Relaxed surfaces of GdIn13Se21 (P3)

Miller indices refer to the conventional cell with roughly a = 10.7 Å, c = 9.6 Å. A slab's termination, or an adsorbate's site, needn't be the most stable one. Unless it was free, the lattice is the bulk crystal's, which may come from another functional.

A (0001) slab (2 Gd, 26 In and 42 Se atoms, net moment 14 μB), relaxed in r2SCAN+rVV10 with the first 28 atoms held:
70
Lattice="10.7405 0 0 -5.3702 9.3015 0 0 0 31.8576" pbc="T T F"
Gd 0 0 13.038
In 6.865 1.306 13.086
In 3.069 2.703 13.086
In -0.769 4.002 13.093
In 6.176 5.292 13.086
In 2.289 6.634 13.093
In -1.52 7.967 13.093
Se 4.556 0.9 14.409
Se 7.683 3.496 14.409
Se 3.871 4.906 14.409
Se 0 6.201 14.423
Se 0.805 2.322 14.465
Se -3.762 7.443 14.465
Se 2.957 8.838 14.465
Se 0 0 17.393
Se 6.887 1.329 17.418
Se 3.078 2.673 17.418
Se -0.765 4.001 17.416
Se 6.146 5.3 17.418
Se 2.288 6.639 17.416
Se -1.523 7.963 17.416
In 2.307 0.444 18.572
In 9.202 1.776 18.572
In 5.37 3.101 18.632
In 1.535 4.427 18.619
In -2.304 5.758 18.619
In 4.601 7.082 18.572
In 0.769 8.417 18.619
Se 0 0 7.644
Se 6.891 1.326 7.679
Se 3.073 2.67 7.679
Se -0.761 3.996 7.681
Se 6.146 5.305 7.679
Se 2.29 6.644 7.681
Se -1.529 7.963 7.681
In 2.299 0.443 8.862
In 9.208 1.769 8.862
In 5.37 3.101 8.913
In 1.537 4.431 8.909
In -2.302 5.755 8.909
In 4.604 7.09 8.862
In 0.765 8.417 8.909
Se 2.392 0.467 11.367
Se 9.14 1.838 11.367
Se 5.37 3.101 11.429
Se 1.515 4.425 11.426
Se -2.295 5.777 11.426
Se 4.579 6.996 11.367
Se 0.78 8.401 11.426
Se 2.396 0.467 21.076
Se 9.138 1.841 21.076
Se 5.37 3.101 21.145
Se 1.512 4.425 21.137
Se -2.294 5.78 21.137
Se 4.577 6.993 21.076
Se 0.782 8.398 21.137
Gd 0 0 22.734
In 6.862 1.303 22.81
In 3.068 2.707 22.81
In -0.764 4.003 22.825
In 6.181 5.291 22.81
In 2.285 6.639 22.825
In -1.522 7.961 22.825
Se 4.554 0.9 24.102
Se 7.684 3.494 24.102
Se 3.873 4.907 24.102
Se 0 6.201 24.127
Se 0.806 2.316 24.157
Se -3.768 7.446 24.157
Se 2.962 8.841 24.157
